Relaxed structures from a DFT study of interstitial H in amorphous In-Ga oxide (In:Ga = 1:1)

They can include metastable forms and reference structures, such as a clean host or a free molecule. Learned potentials proposed many of the starting structures, and made any amorphous part.

A periodic cell (Ga36HIn36O108, charge +1), relaxed in r2SCAN:
181
Lattice="13.2311 0 0 0 13.2311 0 0 0 13.2311" pbc="T T T"
O 5.171 1.381 0.005
O 8.281 9.67 0.015
Ga 0.895 3.343 0.09
In 3.231 0.708 0.221
O 6.754 3.929 0.198
In 11.204 1.109 0.325
O 9.137 5.114 0.338
O 6.87 6.774 0.261
In 4.87 10.601 0.443
O 4.302 8.569 0.804
In 10.985 4.348 0.855
O 12.581 5.559 0.908
O 1.889 4.537 1.023
O 12.763 2.548 1.052
O 9.316 11.846 1.101
Ga 0.247 9.126 1.194
O 4.664 5.668 1.301
O 1.822 7.586 1.291
Ga 7.667 5.203 1.42
O 6.31 11.651 1.435
O 12.307 13.033 1.458
In 6.048 2.537 1.638
O 11.851 10.098 1.617
O 1.949 0.679 1.84
O 9.759 1.365 1.921
In 5.626 7.424 2.011
In 7.92 10.386 1.985
Ga 3.414 4.586 2.052
O 1.56 10.008 2.184
O 4.071 2.89 2.276
Ga 2.99 8.831 2.281
In 0.759 6.006 2.388
O 4.21 0.076 2.479
O 4.018 10.446 2.644
Ga 9.34 12.91 2.599
O 12.911 7.961 2.746
Ga 12.087 11.583 2.707
In 2.42 11.896 2.716
In 0.107 1.16 2.771
O 7.236 3.898 2.791
O 7.231 6.389 2.834
Ga 11.069 8.731 2.775
O 10.392 4.104 2.851
O 9.334 9.293 2.939
Ga 5.96 12.739 2.904
O 6.681 1.232 3.156
O 6.624 9.015 3.182
Ga 3.282 1.548 3.305
O 10.341 6.99 3.331
Ga 10.29 2.381 3.396
O 2.495 5.306 3.468
O 7.891 12.108 3.506
O 4.018 7.863 3.608
O 0.418 12.212 3.562
O 10.675 12.316 3.732
O 1.62 2.158 3.995
Ga 11 5.447 4.017
O 12.83 5.357 4.02
In 8.464 7.734 4.043
O 11.868 1.78 4.162
Ga 6.683 5.02 4.199
O 11.816 9.878 4.196
In 5.101 9.834 4.38
Ga 0.036 8.632 4.464
O 5.482 11.987 4.62
O 9.225 1.579 4.679
O 4.878 5.08 4.715
Ga 3.419 6.363 4.683
Ga 7.393 1.831 4.81
O 2.64 12.403 4.812
O 1.525 7.199 4.932
O 4.226 1.582 4.986
O 1.219 9.832 5.165
O 7.737 6.127 5.286
Ga 1.011 11.648 5.392
In 10.911 0.311 5.475
O 6.876 3.481 5.535
In 7.471 11.963 5.588
Ga 4.189 13.023 5.558
Ga 1.433 2.731 5.699
O 10.573 4.811 5.684
Ga 0.167 6.019 5.652
O 12.286 7.67 5.772
O 9.279 8.721 5.794
In 10.78 10.224 5.913
In 4.725 3.403 6.048
O 12.586 12.301 6.048
O 3.95 9.759 6.122
O 6.931 0.659 6.173
O 6.772 10.084 6.208
O 0.181 3.985 6.29
O 9.498 11.94 6.425
In 8.629 4.776 6.529
O 3.579 6.836 6.544
In 2.285 8.547 6.45
O 2.734 3.574 6.738
O 1.453 1.332 6.998
In 11.48 3.349 6.969
Ga 8.04 8.915 7.084
O 11.722 1.277 7.22
O 9.429 3.016 7.319
Ga 0.045 0.183 7.409
O 1.476 11.595 7.356
O 4.453 12.864 7.362
O 0.422 6.391 7.464
Ga 12.545 7.96 7.628
O 11.916 9.88 7.636
In 5.218 9.406 7.657
O 6.681 7.991 7.876
O 4.673 2.468 8.038
O 1.023 8.898 8.092
In 6.1 0.808 8.174
Ga 2.821 2.036 8.215
In 0.917 4.578 8.308
O 8.679 5.82 8.282
Ga 3.884 6.334 8.31
Ga 9.006 11.737 8.286
O 8.851 9.857 8.433
O 5.454 5.344 8.482
O 7.296 12.28 8.549
Ga 0.214 10.746 8.604
In 3.099 11.994 8.678
O 12.127 4.163 8.834
O 7.085 2.574 8.94
O 11.288 7.606 8.934
Ga 8.913 2.663 9.006
O 3.819 8.131 9
O 13.065 12.588 9.05
O 2.609 5.403 9.213
O 4.848 10.59 9.338
O 10.446 11.678 9.338
Ga 5.772 3.788 9.444
In 7.078 6.593 9.395
O 2.617 0.616 9.513
O 1.715 2.925 9.498
O 9.503 1.033 9.65
In 10.642 9.532 9.557
In 10.168 6.04 9.72
In 11.414 0.11 10.049
In 1.767 8.598 10.011
O 1.968 10.838 10.01
O 9.629 3.859 10.211
O 12.827 9.685 10.176
O 5.564 0.345 10.298
In 6.384 11.675 10.43
O 8.753 7.468 10.531
Ga 4.741 9.068 10.641
Ga 1.314 1.318 10.695
O 12.686 1.611 10.82
In 11.805 3.549 10.84
O 6.921 4.857 10.768
O 4.76 3.171 10.881
O 5.901 7.628 10.906
In 2.678 4.159 10.98
Ga 8.785 0.505 11.292
O 1.355 7.106 11.335
O 11.266 5.541 11.401
Ga 5.763 1.696 11.53
O 8.135 12.036 11.481
O 3.15 9.148 11.613
O 0.52 4.295 11.744
O 10.606 10.159 11.674
O 7.645 1.845 11.797
O 5.801 10.183 11.801
O 3.713 5.679 11.883
Ga 2.021 11.149 11.866
O 1.254 12.971 11.866
In 8.495 3.813 12.006
Ga 12.367 9.761 11.991
O 10.438 13.184 12.008
In 7.621 8.162 12.104
In 12.913 6.373 12.246
O 2.146 2.24 12.274
In 5.631 5.41 12.411
O 10.561 2.905 12.595
Ga 9.344 11.123 12.629
H 0.573 12.985 12.557
In 2.92 7.341 12.777
O 0.64 10.43 12.823
O 12.478 8.249 13.043
O 3.355 11.848 12.985

A periodic cell (Ga36HIn36O108, charge +1), relaxed in HSE06:
181
Lattice="13.2311 0 0 0 13.2311 0 0 0 13.2311" pbc="T T T"
O 5.183 1.391 0.013
Ga 0.909 3.338 0.088
O 6.761 3.891 0.211
In 3.256 0.728 0.259
In 11.214 1.139 0.325
O 9.118 5.117 0.344
O 6.833 6.728 0.262
In 4.826 10.62 0.45
O 4.302 8.569 0.811
In 10.974 4.388 0.855
O 12.588 5.56 0.895
O 12.789 2.528 1.04
O 1.88 4.512 1.062
O 9.291 11.8 1.08
Ga 0.234 9.123 1.194
O 4.689 5.616 1.337
O 1.825 7.567 1.279
Ga 7.642 5.191 1.426
O 12.311 13.045 1.439
O 6.285 11.618 1.457
O 11.854 10.091 1.64
In 6.042 2.529 1.665
O 1.962 0.665 1.856
O 9.752 1.337 1.902
In 5.602 7.404 2.018
In 7.895 10.359 1.978
Ga 3.406 4.57 2.078
O 1.566 9.999 2.154
O 4.066 2.872 2.29
Ga 2.981 8.816 2.272
In 0.759 6.002 2.386
O 4.213 0.07 2.483
O 3.996 10.439 2.649
Ga 9.341 12.876 2.564
Ga 12.099 11.601 2.675
In 2.411 11.882 2.716
In 0.121 1.161 2.751
O 7.225 3.896 2.794
O 10.416 4.086 2.842
O 7.212 6.382 2.835
O 12.914 7.962 2.752
Ga 11.063 8.727 2.79
O 9.307 9.229 2.876
Ga 5.959 12.732 2.906
O 6.687 1.22 3.161
O 6.604 9.001 3.184
Ga 3.281 1.529 3.32
O 10.348 6.974 3.346
Ga 10.287 2.357 3.369
O 2.492 5.317 3.477
O 7.899 12.091 3.494
O 0.424 12.196 3.546
O 4.005 7.849 3.596
O 10.68 12.307 3.697
O 1.621 2.136 4.008
Ga 11.009 5.429 4.018
O 12.836 5.369 4.022
In 8.463 7.702 4.024
O 11.867 1.749 4.109
Ga 6.674 4.998 4.211
O 11.78 9.843 4.223
In 5.09 9.832 4.36
Ga 0.02 8.624 4.477
O 5.486 11.976 4.617
O 9.236 1.579 4.672
O 4.874 5.07 4.735
Ga 3.417 6.362 4.694
Ga 7.405 1.818 4.818
O 2.647 12.389 4.809
O 4.227 1.562 4.99
O 1.518 7.202 4.953
O 1.209 9.825 5.16
O 7.751 6.096 5.27
In 10.931 0.292 5.428
Ga 1.023 11.641 5.398
O 6.861 3.458 5.529
In 7.484 11.958 5.566
Ga 4.195 13.005 5.562
Ga 1.436 2.723 5.706
O 10.585 4.81 5.688
Ga 0.166 6.022 5.66
O 12.287 7.666 5.794
O 9.237 8.708 5.771
In 10.748 10.168 5.931
In 4.724 3.377 6.039
O 12.628 12.335 6.034
O 3.972 9.713 6.103
O 6.947 0.638 6.173
O 6.776 10.116 6.237
O 0.189 3.977 6.29
In 2.281 8.557 6.448
O 9.508 11.918 6.406
In 8.655 4.808 6.545
O 3.559 6.832 6.55
O 2.745 3.551 6.735
O 1.451 1.336 7.012
In 11.481 3.36 6.974
O 11.704 1.296 7.15
Ga 8.028 8.934 7.081
O 9.434 3.062 7.342
Ga 0.015 0.228 7.394
O 1.509 11.537 7.363
O 4.449 12.872 7.368
O 0.39 6.363 7.474
Ga 12.553 7.946 7.647
O 11.926 9.884 7.622
In 5.216 9.408 7.657
O 6.684 8.005 7.878
O 4.683 2.467 8.031
O 1.025 8.873 8.101
In 6.107 0.818 8.171
Ga 2.834 2.036 8.217
In 0.926 4.567 8.302
O 8.672 5.834 8.299
Ga 3.879 6.351 8.316
Ga 9.013 11.746 8.27
O 8.895 9.864 8.398
O 5.447 5.371 8.531
Ga 0.215 10.754 8.578
O 7.321 12.314 8.58
In 3.094 12.005 8.682
O 12.156 4.125 8.831
O 7.089 2.589 8.947
O 11.273 7.632 8.939
Ga 8.917 2.682 9.021
O 3.82 8.148 8.989
O 13.049 12.596 9.006
O 2.601 5.415 9.209
O 4.867 10.607 9.316
O 10.442 11.705 9.338
In 7.069 6.615 9.406
O 2.61 0.619 9.512
O 1.751 2.938 9.505
Ga 5.792 3.808 9.464
In 10.672 9.574 9.537
O 9.534 1.064 9.658
In 10.161 6.064 9.729
In 1.799 8.626 10.008
O 1.99 10.851 10.035
In 11.432 0.117 10.06
O 9.63 3.881 10.228
O 12.822 9.727 10.164
O 5.574 0.378 10.298
In 6.383 11.719 10.435
O 8.748 7.418 10.561
Ga 1.324 1.339 10.7
Ga 4.761 9.13 10.65
O 12.697 1.642 10.774
In 11.815 3.565 10.837
O 6.914 4.878 10.799
O 4.778 3.197 10.903
O 5.948 7.727 10.887
In 2.677 4.189 10.97
Ga 8.811 0.513 11.287
O 1.349 7.142 11.329
O 11.31 5.558 11.364
Ga 5.781 1.713 11.54
O 8.15 12.05 11.476
O 3.169 9.134 11.605
O 10.591 10.148 11.666
O 7.666 1.853 11.788
O 0.55 4.3 11.75
O 5.719 10.308 11.808
O 1.174 12.974 11.835
O 3.705 5.678 11.922
Ga 1.975 11.202 11.876
O 10.468 0.006 12.001
In 8.498 3.82 12.01
Ga 12.359 9.758 11.98
In 7.649 8.073 12.136
In 12.931 6.382 12.244
O 2.154 2.22 12.289
In 5.603 5.332 12.448
O 10.587 2.946 12.61
Ga 9.297 11.073 12.615
H 0.538 13.016 12.561
In 2.915 7.367 12.759
O 0.621 10.425 12.815
O 12.476 8.252 13.036
O 3.3 11.876 13.021
O 8.214 9.645 13.223

A periodic cell (Ga36HIn36O108, charge +1), relaxed in r2SCAN:
181
Lattice="13.2311 0 0 0 13.2311 0 0 0 13.2311" pbc="T T T"
O 8.209 9.666 0
O 3.193 11.756 0.018
In 3.039 0.707 0.074
Ga 0.874 3.415 0.066
O 6.718 3.888 0.181
O 6.859 6.734 0.242
In 11.303 1.075 0.301
O 9.108 5.082 0.327
In 4.832 10.594 0.431
In 10.969 4.333 0.826
O 4.298 8.56 0.823
O 12.536 5.58 0.92
O 12.778 2.557 1.038
O 1.863 4.605 1.018
O 9.593 11.642 1.13
Ga 0.222 9.184 1.181
O 4.63 5.664 1.266
O 1.798 7.613 1.291
H 10.412 11.075 1.307
Ga 7.632 5.156 1.404
O 6.334 11.629 1.41
In 5.992 2.486 1.605
O 12.245 13.045 1.612
O 11.772 10.18 1.657
O 1.981 0.746 1.873
O 9.764 1.277 1.887
In 5.601 7.394 2.005
In 7.841 10.297 2.01
Ga 3.391 4.59 2.052
O 1.524 10.019 2.224
O 4.072 2.918 2.311
Ga 2.974 8.838 2.28
In 0.745 6.03 2.378
O 4.219 0.064 2.524
O 12.888 8.002 2.732
O 4.022 10.426 2.66
In 2.46 11.916 2.655
Ga 9.389 12.899 2.702
In 0.13 1.192 2.79
O 7.2 3.859 2.767
O 10.38 4.066 2.827
O 7.22 6.362 2.811
Ga 11.072 8.7 2.805
O 9.326 9.233 2.868
Ga 12.164 11.574 2.866
Ga 5.945 12.716 2.882
O 6.711 1.189 3.106
O 6.616 8.97 3.216
Ga 3.274 1.547 3.287
Ga 10.284 2.338 3.356
O 10.345 6.962 3.351
O 2.479 5.312 3.472
O 7.932 12.034 3.459
O 4.011 7.849 3.6
O 0.489 12.236 3.612
O 10.682 12.26 3.838
O 1.619 2.198 4.001
Ga 10.997 5.401 4.003
O 12.828 5.359 4.01
In 8.464 7.696 4.04
O 11.852 1.783 4.174
Ga 6.678 4.997 4.174
O 11.836 9.888 4.199
In 5.08 9.819 4.393
Ga 0.067 8.639 4.467
O 9.205 1.489 4.607
O 5.525 11.969 4.606
O 4.882 5.075 4.701
Ga 3.42 6.359 4.673
Ga 7.376 1.809 4.771
O 2.696 12.367 4.807
O 1.512 7.227 4.902
O 4.245 1.579 4.972
O 1.205 9.835 5.237
O 7.741 6.096 5.266
Ga 1.073 11.662 5.428
In 10.926 0.341 5.529
O 6.888 3.46 5.507
Ga 4.225 13.019 5.547
Ga 0.167 6.038 5.636
In 7.49 11.956 5.574
Ga 1.413 2.766 5.697
O 10.556 4.773 5.665
O 9.286 8.768 5.744
O 12.284 7.68 5.764
In 10.798 10.27 5.915
In 4.72 3.399 6.02
O 3.952 9.723 6.13
O 12.607 12.312 6.063
O 6.936 0.648 6.151
O 6.774 10.095 6.205
O 0.169 4.023 6.31
In 8.611 4.727 6.509
O 3.555 6.801 6.528
In 2.285 8.522 6.487
O 9.501 11.966 6.452
O 2.735 3.587 6.721
O 1.437 1.356 6.964
In 11.48 3.365 6.986
Ga 8.05 8.929 7.045
O 11.74 1.294 7.263
O 9.433 2.965 7.295
Ga 0.072 0.187 7.431
O 0.482 6.443 7.435
O 1.491 11.624 7.392
O 4.476 12.841 7.353
Ga 12.57 7.983 7.617
O 11.92 9.888 7.632
In 5.232 9.39 7.661
O 6.711 7.969 7.82
O 4.681 2.497 8.017
O 1.038 8.928 8.139
In 6.083 0.813 8.156
Ga 2.805 2.089 8.173
In 0.889 4.636 8.33
O 8.698 5.77 8.26
Ga 3.897 6.334 8.301
Ga 9.005 11.744 8.307
O 8.851 9.86 8.406
O 5.471 5.352 8.474
Ga 0.213 10.751 8.614
O 7.303 12.304 8.58
In 3.113 12.015 8.724
O 12.064 4.277 8.841
O 7.09 2.566 8.921
O 11.313 7.585 8.904
Ga 8.916 2.631 8.989
O 3.857 8.129 8.956
O 13.058 12.581 9.066
O 2.607 5.427 9.207
O 4.842 10.592 9.321
O 2.617 0.674 9.426
Ga 5.78 3.786 9.418
In 7.116 6.596 9.36
O 10.421 11.654 9.393
O 1.677 2.963 9.463
In 10.619 9.484 9.531
O 9.496 1.008 9.664
In 10.224 5.983 9.658
In 11.412 0.099 10.065
In 1.791 8.653 10.071
O 1.968 10.879 10.106
O 9.632 3.816 10.2
O 12.79 9.702 10.17
O 5.515 0.363 10.28
In 6.344 11.707 10.422
O 8.834 7.468 10.485
Ga 4.781 9.062 10.64
Ga 1.327 1.333 10.681
O 12.676 1.625 10.779
In 11.796 3.552 10.848
O 6.943 4.87 10.754
O 4.778 3.203 10.873
O 6.006 7.683 10.859
In 2.665 4.179 10.96
Ga 8.786 0.531 11.318
O 11.197 5.538 11.434
O 1.293 7.146 11.364
Ga 5.711 1.695 11.537
O 8.072 12.083 11.543
O 3.221 9.022 11.595
O 0.448 4.36 11.73
O 10.541 10.07 11.659
O 7.606 1.835 11.807
O 3.721 5.709 11.824
O 5.743 10.261 11.795
Ga 1.861 11.399 11.933
O 1.513 13.201 11.93
In 8.479 3.798 11.982
Ga 12.333 9.758 11.967
O 10.422 13.152 12.034
In 7.718 8.053 12.103
O 2.153 2.434 12.233
In 12.849 6.405 12.252
In 5.612 5.364 12.385
Ga 9.26 11.054 12.513
O 10.555 2.86 12.597
In 2.904 7.309 12.79
O 0.553 10.476 12.825
O 12.418 8.287 13.079
O 5.047 1.35 13.212

A periodic cell (Ga36HIn36O108, charge +1), relaxed in HSE06:
181
Lattice="13.2311 0 0 0 13.2311 0 0 0 13.2311" pbc="T T T"
O 8.171 9.628 0.002
O 3.188 11.762 0.018
In 3.035 0.709 0.069
Ga 0.88 3.418 0.063
O 6.712 3.852 0.188
O 6.815 6.696 0.245
In 11.313 1.105 0.303
O 9.078 5.079 0.33
In 4.811 10.596 0.442
In 10.949 4.381 0.822
O 4.301 8.552 0.825
O 12.535 5.591 0.909
O 12.807 2.535 1.027
O 1.845 4.576 1.068
O 9.587 11.61 1.107
Ga 0.201 9.2 1.181
O 4.657 5.608 1.314
O 1.809 7.586 1.287
H 10.406 11.056 1.29
Ga 7.597 5.146 1.405
O 6.321 11.594 1.433
In 5.976 2.478 1.625
O 12.248 13.057 1.597
O 11.767 10.179 1.673
O 1.997 0.728 1.87
O 9.759 1.261 1.871
In 5.574 7.369 2.019
In 7.826 10.273 2.019
Ga 3.379 4.574 2.082
O 1.534 10.012 2.18
O 4.068 2.904 2.336
Ga 2.965 8.82 2.27
In 0.743 6.027 2.377
O 4.219 0.043 2.542
O 12.889 8.013 2.736
O 4.004 10.411 2.663
In 2.459 11.903 2.658
Ga 9.392 12.879 2.67
In 0.147 1.191 2.764
O 7.181 3.857 2.765
O 10.402 4.054 2.818
O 7.205 6.357 2.814
Ga 11.068 8.699 2.823
O 9.308 9.189 2.839
Ga 12.17 11.593 2.841
Ga 5.945 12.707 2.885
O 6.713 1.177 3.107
O 6.6 8.957 3.22
Ga 3.276 1.524 3.295
Ga 10.289 2.322 3.332
O 10.349 6.954 3.365
O 7.944 12.021 3.447
O 2.473 5.32 3.489
O 3.998 7.836 3.593
O 0.5 12.216 3.594
O 10.687 12.26 3.805
O 1.623 2.167 4.009
Ga 11.001 5.388 4.004
O 12.828 5.379 4.012
In 8.461 7.667 4.028
O 11.857 1.756 4.124
Ga 6.672 4.976 4.183
O 11.806 9.87 4.218
In 5.069 9.813 4.375
Ga 0.052 8.636 4.481
O 9.219 1.494 4.599
O 5.534 11.95 4.605
O 4.883 5.068 4.724
Ga 3.42 6.355 4.688
Ga 7.391 1.795 4.775
O 2.703 12.353 4.808
O 1.498 7.232 4.925
O 4.249 1.556 4.977
O 1.203 9.834 5.222
O 7.753 6.068 5.253
Ga 1.083 11.659 5.428
In 10.95 0.324 5.482
O 6.881 3.439 5.5
Ga 4.233 13.001 5.55
Ga 0.16 6.043 5.645
In 7.501 11.947 5.553
Ga 1.417 2.758 5.696
O 10.565 4.772 5.668
O 9.245 8.743 5.736
O 12.278 7.685 5.784
In 10.762 10.204 5.926
In 4.724 3.37 6.006
O 12.652 12.348 6.048
O 6.954 0.626 6.149
O 3.976 9.681 6.114
O 6.782 10.121 6.239
O 0.178 4.014 6.307
O 9.509 11.938 6.428
In 8.633 4.758 6.526
O 3.528 6.798 6.536
In 2.282 8.536 6.479
O 2.751 3.563 6.71
O 1.436 1.361 6.974
In 11.481 3.375 6.993
Ga 8.038 8.939 7.056
O 11.72 1.31 7.198
O 9.437 3.015 7.324
Ga 0.046 0.231 7.415
O 1.524 11.572 7.395
O 4.482 12.841 7.357
O 0.43 6.412 7.45
Ga 12.566 7.971 7.637
O 11.929 9.897 7.615
In 5.229 9.398 7.665
O 6.706 7.988 7.842
O 4.695 2.494 8.007
O 1.034 8.903 8.135
In 6.094 0.817 8.154
Ga 2.82 2.092 8.167
In 0.891 4.622 8.328
O 8.683 5.791 8.278
Ga 3.881 6.347 8.307
Ga 9.011 11.752 8.284
O 8.892 9.867 8.383
O 5.453 5.371 8.517
Ga 0.221 10.764 8.586
O 7.328 12.331 8.609
In 3.109 12.028 8.723
O 12.094 4.227 8.842
O 7.092 2.575 8.929
O 11.285 7.618 8.915
O 3.842 8.146 8.945
Ga 8.917 2.656 9.008
O 13.05 12.597 9.028
O 2.591 5.44 9.213
O 4.867 10.603 9.316
O 2.621 0.68 9.415
Ga 5.785 3.792 9.43
In 7.09 6.604 9.377
O 10.423 11.694 9.376
O 1.711 2.974 9.46
In 10.661 9.547 9.506
O 9.521 1.044 9.676
In 10.189 6.028 9.689
In 1.825 8.672 10.048
In 11.429 0.119 10.067
O 1.99 10.887 10.113
O 9.625 3.845 10.222
O 12.788 9.749 10.152
O 5.532 0.382 10.284
In 6.354 11.739 10.432
O 8.784 7.413 10.531
Ga 4.796 9.116 10.649
Ga 1.342 1.354 10.674
O 12.695 1.651 10.744
In 11.802 3.573 10.85
O 6.921 4.877 10.782
O 4.786 3.21 10.884
O 6.008 7.741 10.852
In 2.661 4.191 10.957
Ga 8.814 0.532 11.319
O 11.233 5.566 11.405
O 1.286 7.196 11.356
Ga 5.723 1.703 11.55
O 8.1 12.084 11.546
O 3.233 9.028 11.586
O 10.54 10.075 11.644
O 0.463 4.377 11.737
O 7.623 1.832 11.806
O 5.711 10.334 11.805
O 3.694 5.69 11.888
Ga 12.336 9.77 11.95
Ga 1.856 11.414 11.934
O 1.539 13.219 11.915
In 8.468 3.8 11.986
O 10.464 13.214 12.02
In 7.689 8.001 12.131
O 2.159 2.447 12.229
In 12.867 6.418 12.249
In 5.579 5.302 12.415
Ga 9.223 10.993 12.511
O 10.585 2.905 12.611
In 2.892 7.34 12.77
O 0.533 10.507 12.814
O 12.433 8.303 13.063
O 5.037 1.355 13.216

A periodic cell (Ga36HIn36O108, charge -1), relaxed in r2SCAN:
181
Lattice="13.2311 0 0 0 13.2311 0 0 0 13.2311" pbc="T T T"
In 3.073 0.696 0.134
Ga 0.873 3.41 0.094
O 6.66 3.934 0.146
O 8.311 9.573 0.091
In 4.868 10.641 0.12
O 6.834 6.758 0.237
In 11.255 1.103 0.305
O 9.087 5.053 0.326
O 3.023 11.701 0.295
In 10.957 4.34 0.85
O 12.525 5.588 0.94
O 4.319 8.695 0.862
O 12.751 2.578 1.052
O 1.833 4.596 1.076
O 9.256 11.839 1.098
Ga 0.221 9.135 1.233
O 4.524 5.816 1.288
O 1.817 7.623 1.337
Ga 7.579 5.204 1.356
O 6.204 11.499 1.471
O 12.265 13.061 1.536
In 5.979 2.507 1.595
O 11.813 10.11 1.659
O 1.97 0.812 1.891
O 9.774 1.355 1.907
In 5.611 7.471 2.012
In 7.881 10.352 2.017
Ga 3.387 4.637 2.073
O 4.07 2.96 2.328
Ga 2.989 8.896 2.333
O 1.474 9.983 2.305
In 0.737 6.036 2.407
O 4.207 0.099 2.514
In 2.433 11.908 2.605
Ga 9.341 12.902 2.59
O 7.172 3.889 2.728
Ga 12.087 11.592 2.747
In 0.112 1.182 2.795
O 7.203 6.377 2.807
O 12.871 7.962 2.784
Ga 11.051 8.743 2.818
O 10.388 4.091 2.855
O 3.926 10.438 2.872
Ga 5.913 12.686 2.886
O 9.327 9.321 3.012
O 6.681 1.196 3.098
Ga 3.261 1.569 3.295
O 10.315 6.987 3.338
O 6.641 8.979 3.27
Ga 10.294 2.361 3.389
O 2.46 5.306 3.52
O 7.88 12.094 3.485
O 4.028 7.841 3.627
O 0.432 12.226 3.558
O 10.655 12.316 3.759
O 1.606 2.215 4.018
Ga 10.988 5.443 4.011
O 12.817 5.378 4.042
In 8.431 7.719 4.043
O 11.865 1.792 4.193
Ga 6.67 5.002 4.156
O 11.821 9.893 4.234
In 5.092 9.813 4.44
Ga 0.063 8.664 4.485
O 5.498 11.986 4.648
O 9.217 1.56 4.66
O 4.882 5.08 4.714
Ga 3.421 6.373 4.684
Ga 7.376 1.793 4.757
O 2.625 12.457 4.797
O 1.509 7.254 4.938
O 4.23 1.592 4.987
O 7.731 6.087 5.264
O 1.183 9.85 5.302
Ga 1.039 11.679 5.38
In 10.922 0.307 5.498
O 6.89 3.454 5.485
In 7.491 11.946 5.565
Ga 4.178 13.021 5.556
Ga 1.429 2.778 5.71
O 10.57 4.793 5.674
Ga 0.165 6.065 5.658
O 12.286 7.703 5.814
O 9.284 8.659 5.81
In 10.763 10.175 5.948
In 4.73 3.405 6.03
O 12.63 12.334 6.065
O 6.969 0.641 6.158
O 3.956 9.733 6.184
O 6.803 10.069 6.221
O 0.185 4.037 6.315
O 9.507 11.922 6.441
In 8.621 4.712 6.487
O 3.542 6.8 6.541
In 2.289 8.54 6.533
O 2.742 3.599 6.747
O 1.44 1.371 6.992
In 11.501 3.362 6.983
Ga 8.052 8.874 7.098
O 11.734 1.284 7.252
O 9.461 2.984 7.305
Ga 0.076 0.194 7.44
O 1.501 11.62 7.435
O 4.445 12.838 7.36
O 0.489 6.447 7.465
Ga 12.593 7.985 7.673
In 5.269 9.505 7.698
O 11.946 9.887 7.655
O 6.687 8.011 7.933
O 4.687 2.464 8.005
In 6.112 0.754 8.141
Ga 2.82 2.066 8.192
O 8.743 5.811 8.214
O 1.068 8.927 8.221
In 0.934 4.628 8.324
Ga 3.93 6.319 8.291
Ga 8.981 11.718 8.311
O 5.482 5.28 8.39
O 8.915 9.83 8.397
Ga 0.209 10.764 8.616
O 7.258 12.193 8.569
O 7.11 2.548 8.828
O 12.119 4.246 8.837
In 3.112 12 8.783
O 3.922 8.113 8.949
Ga 8.922 2.628 8.988
O 11.33 7.612 8.969
O 13.062 12.595 9.083
O 2.648 5.422 9.223
In 7.119 6.49 9.335
O 10.443 11.68 9.341
Ga 5.765 3.706 9.355
O 4.78 10.611 9.378
O 2.627 0.67 9.464
O 1.697 2.956 9.475
O 9.458 0.988 9.646
In 10.654 9.537 9.57
In 10.192 6.026 9.697
In 11.401 0.126 10.056
O 5.609 0.406 10.216
O 9.651 3.82 10.188
In 1.751 8.739 10.208
O 12.804 9.739 10.227
O 1.987 10.907 10.238
O 8.733 7.432 10.501
In 6.278 11.659 10.53
Ga 4.815 8.796 10.562
Ga 1.339 1.341 10.714
O 6.981 4.729 10.677
O 12.693 1.635 10.78
O 4.759 3.172 10.824
In 11.81 3.57 10.845
O 5.848 7.25 10.878
In 2.676 4.152 10.971
Ga 8.757 0.463 11.305
O 11.223 5.561 11.422
O 1.348 7.166 11.44
Ga 5.714 1.689 11.52
O 8.107 11.995 11.5
O 3.339 8.976 11.63
O 6.111 9.75 11.59
O 10.541 10.136 11.678
O 7.613 1.803 11.822
O 0.452 4.358 11.751
In 8.486 3.759 11.985
O 3.673 5.603 11.956
Ga 12.293 9.769 12.041
H 5.028 11.97 12.028
O 1.561 13.227 11.978
O 10.434 13.206 12
In 7.575 8.155 12.055
Ga 1.822 11.43 12.056
In 5.655 5.429 12.24
O 2.155 2.436 12.264
In 12.882 6.396 12.27
O 10.561 2.896 12.586
Ga 9.269 11.054 12.661
In 2.982 7.279 12.889
O 0.533 10.454 12.877
O 12.423 8.26 13.091
O 5.046 1.382 13.203
